Relaxed surfaces of RuPt2 (P63/mmc)

Miller indices refer to the conventional cell with roughly a = 2.7 Å, c = 13.5 Å. A slab's termination, or an adsorbate's site, needn't be the most stable one. Unless it was free, the lattice is the bulk crystal's, which may come from another functional.

A (0001) slab (4 Pt and 2 Ru atoms), relaxed in RPBE:
6
Lattice="2.7915 0 0 -1.3957 2.4175 0 0 0 25.6135" pbc="T T F"
Pt 0 1.612 7.223
Ru 0 0 9.442
Pt 0 1.612 11.611
Pt 1.396 0.806 14.003
Ru 0 0 16.171
Pt 1.396 0.806 18.391

A (0001) slab with O added as an adsorbate (1 O, 28 Pt and 14 Ru atoms), relaxed in RPBE with the first 21 atoms held:
43
Lattice="-1.3957 7.2525 0 -6.9787 2.4175 0 0 0 25.6135" pbc="T T F"
Pt -2.791 1.612 5.973
Pt -6.979 4.029 5.973
Pt -4.187 4.029 5.973
Pt -1.396 4.029 5.973
Pt -5.583 6.447 5.973
Pt -2.791 6.447 5.973
Pt -6.979 8.864 5.973
Ru 0 0 8.192
Ru -4.187 2.417 8.192
Ru -1.396 2.417 8.192
Ru -5.583 4.835 8.192
Ru -2.791 4.835 8.192
Ru -6.979 7.252 8.192
Ru -4.187 7.252 8.192
Pt -2.791 1.612 10.361
Pt -6.979 4.029 10.361
Pt -4.187 4.029 10.361
Pt -1.396 4.029 10.361
Pt -5.583 6.447 10.361
Pt -2.791 6.447 10.361
Pt -6.979 8.864 10.361
Pt -1.39 0.801 12.758
Pt -5.583 3.223 12.761
Pt -2.792 3.224 12.758
Pt -6.979 5.64 12.758
Pt -4.194 5.638 12.758
Pt -1.396 5.641 12.758
Pt -5.582 8.066 12.758
Ru -1.398 2.42 14.914
Ru -2.789 4.835 14.914
Ru -6.98 7.249 14.914
Ru -4.188 7.252 14.923
Ru -4.169 2.42 14.965
Ru -5.595 4.849 14.965
Ru -1.403 7.235 14.965
Pt -1.396 0.798 17.146
Pt -5.584 3.223 17.139
Pt -4.195 5.645 17.146
Pt -5.576 8.062 17.146
Pt -2.829 3.192 17.201
Pt -6.934 5.625 17.201
Pt -1.405 5.688 17.201
O -1.396 4.029 18.499

A (0001) slab with O added as an adsorbate (1 O, 28 Pt and 14 Ru atoms), relaxed in RPBE with the first 21 atoms held:
43
Lattice="-1.3957 7.2525 0 -6.9787 2.4175 0 0 0 25.6135" pbc="T T F"
Pt -2.791 1.612 5.973
Pt -6.979 4.029 5.973
Pt -4.187 4.029 5.973
Pt -1.396 4.029 5.973
Pt -5.583 6.447 5.973
Pt -2.791 6.447 5.973
Pt -6.979 8.864 5.973
Ru 0 0 8.192
Ru -4.187 2.417 8.192
Ru -1.396 2.417 8.192
Ru -5.583 4.835 8.192
Ru -2.791 4.835 8.192
Ru -6.979 7.252 8.192
Ru -4.187 7.252 8.192
Pt -2.791 1.612 10.361
Pt -6.979 4.029 10.361
Pt -4.187 4.029 10.361
Pt -1.396 4.029 10.361
Pt -5.583 6.447 10.361
Pt -2.791 6.447 10.361
Pt -6.979 8.864 10.361
Pt -1.4 0.804 12.745
Pt -5.582 3.228 12.745
Pt -1.392 5.638 12.745
Pt -2.791 3.223 12.772
Pt -6.979 5.639 12.774
Pt -4.186 5.642 12.774
Pt -5.585 8.059 12.774
Ru 0 0 14.893
Ru -4.222 2.44 14.938
Ru -1.397 2.376 14.938
Ru -5.575 4.804 14.94
Ru -2.755 4.854 14.938
Ru -7.009 7.261 14.94
Ru -4.164 7.274 14.94
Pt -2.791 3.223 17.134
Pt -6.976 5.638 17.127
Pt -4.186 5.644 17.127
Pt -5.586 8.058 17.127
Pt -1.432 0.816 17.216
Pt -5.556 3.25 17.216
Pt -1.386 5.604 17.216
O 0 0 18.519

A (0001) slab with OH added as an adsorbate (1 H, 1 O, 28 Pt and 14 Ru atoms), relaxed in RPBE with the first 21 atoms held:
44
Lattice="-1.3957 7.2525 0 -6.9787 2.4175 0 0 0 25.6135" pbc="T T F"
Pt -2.791 1.612 5.973
Pt -6.979 4.029 5.973
Pt -4.187 4.029 5.973
Pt -1.396 4.029 5.973
Pt -5.583 6.447 5.973
Pt -2.791 6.447 5.973
Pt -6.979 8.864 5.973
Ru 0 0 8.192
Ru -4.187 2.417 8.192
Ru -1.396 2.417 8.192
Ru -5.583 4.835 8.192
Ru -2.791 4.835 8.192
Ru -6.979 7.252 8.192
Ru -4.187 7.252 8.192
Pt -2.791 1.612 10.361
Pt -6.979 4.029 10.361
Pt -4.187 4.029 10.361
Pt -1.396 4.029 10.361
Pt -5.583 6.447 10.361
Pt -2.791 6.447 10.361
Pt -6.979 8.864 10.361
Pt -5.583 3.224 12.741
Pt -1.39 0.803 12.76
Pt -2.794 3.225 12.759
Pt -6.981 5.64 12.761
Pt -4.191 5.641 12.758
Pt -1.394 5.644 12.765
Pt -5.581 8.065 12.764
Ru -1.403 2.412 14.924
Ru -5.584 4.814 14.936
Ru -2.794 4.832 14.923
Ru -6.978 7.249 14.923
Ru -4.184 7.249 14.919
Ru -6.951 2.432 14.96
Ru -4.215 2.43 14.958
Pt -1.41 0.791 17.148
Pt -2.774 3.206 17.146
Pt -6.981 5.648 17.142
Pt -4.19 5.642 17.145
Pt -1.414 5.616 17.143
Pt -5.574 8.038 17.145
Pt -5.587 3.203 17.237
O -5.556 3.153 19.268
H -5.662 4.07 19.58

A (0001) slab with OH added as an adsorbate (1 H, 1 O, 28 Pt and 14 Ru atoms), relaxed in RPBE with the first 21 atoms held:
44
Lattice="-1.3957 7.2525 0 -6.9787 2.4175 0 0 0 25.6135" pbc="T T F"
Pt -2.791 1.612 5.973
Pt -6.979 4.029 5.973
Pt -4.187 4.029 5.973
Pt -1.396 4.029 5.973
Pt -5.583 6.447 5.973
Pt -2.791 6.447 5.973
Pt -6.979 8.864 5.973
Ru 0 0 8.192
Ru -4.187 2.417 8.192
Ru -1.396 2.417 8.192
Ru -5.583 4.835 8.192
Ru -2.791 4.835 8.192
Ru -6.979 7.252 8.192
Ru -4.187 7.252 8.192
Pt -2.791 1.612 10.361
Pt -6.979 4.029 10.361
Pt -4.187 4.029 10.361
Pt -1.396 4.029 10.361
Pt -5.583 6.447 10.361
Pt -2.791 6.447 10.361
Pt -6.979 8.864 10.361
Pt -1.395 0.809 12.742
Pt -5.578 3.227 12.739
Pt -2.798 3.228 12.766
Pt -6.978 5.642 12.767
Pt -1.391 5.642 12.756
Pt -4.19 5.658 12.765
Pt -5.573 8.071 12.777
Ru -6.976 2.437 14.906
Ru -1.403 2.391 14.924
Ru -5.58 4.803 14.922
Ru -2.787 4.845 14.919
Ru -6.983 7.264 14.919
Ru -4.235 2.459 14.988
Ru -4.132 7.282 14.989
Pt -4.198 5.633 17.146
Pt -1.399 5.603 17.126
Pt -6.978 5.682 17.1
Pt -5.577 8.055 17.149
Pt -1.398 0.774 17.213
Pt -5.569 3.199 17.214
Pt -2.783 3.222 17.154
O -6.978 3.246 18.98
H -6.981 4.147 19.355

A (0001) slab (28 Pt and 14 Ru atoms), relaxed in RPBE with the first 21 atoms held:
42
Lattice="-1.3957 7.2525 0 -6.9787 2.4175 0 0 0 25.6135" pbc="T T F"
Pt -2.791 1.612 5.973
Pt -6.979 4.029 5.973
Pt -4.187 4.029 5.973
Pt -1.396 4.029 5.973
Pt -5.583 6.447 5.973
Pt -2.791 6.447 5.973
Pt -6.979 8.864 5.973
Ru 0 0 8.192
Ru -4.187 2.417 8.192
Ru -1.396 2.417 8.192
Ru -5.583 4.835 8.192
Ru -2.791 4.835 8.192
Ru -6.979 7.252 8.192
Ru -4.187 7.252 8.192
Pt -2.791 1.612 10.361
Pt -6.979 4.029 10.361
Pt -4.187 4.029 10.361
Pt -1.396 4.029 10.361
Pt -5.583 6.447 10.361
Pt -2.791 6.447 10.361
Pt -6.979 8.864 10.361
Pt -1.396 0.806 12.76
Pt -5.583 3.223 12.761
Pt -2.791 3.223 12.76
Pt -6.979 5.641 12.76
Pt -4.187 5.641 12.76
Pt -1.396 5.64 12.761
Pt -5.583 8.058 12.76
Ru -4.188 2.416 14.926
Ru -1.396 2.417 14.928
Ru -5.584 4.836 14.926
Ru -2.792 4.833 14.928
Ru -6.98 7.251 14.928
Ru -4.188 7.251 14.928
Ru -1.397 7.251 14.926
Pt -1.397 0.805 17.163
Pt -5.584 3.223 17.159
Pt -2.793 3.222 17.162
Pt -6.98 5.64 17.163
Pt -4.186 5.64 17.163
Pt -1.396 5.639 17.162
Pt -5.583 8.056 17.163
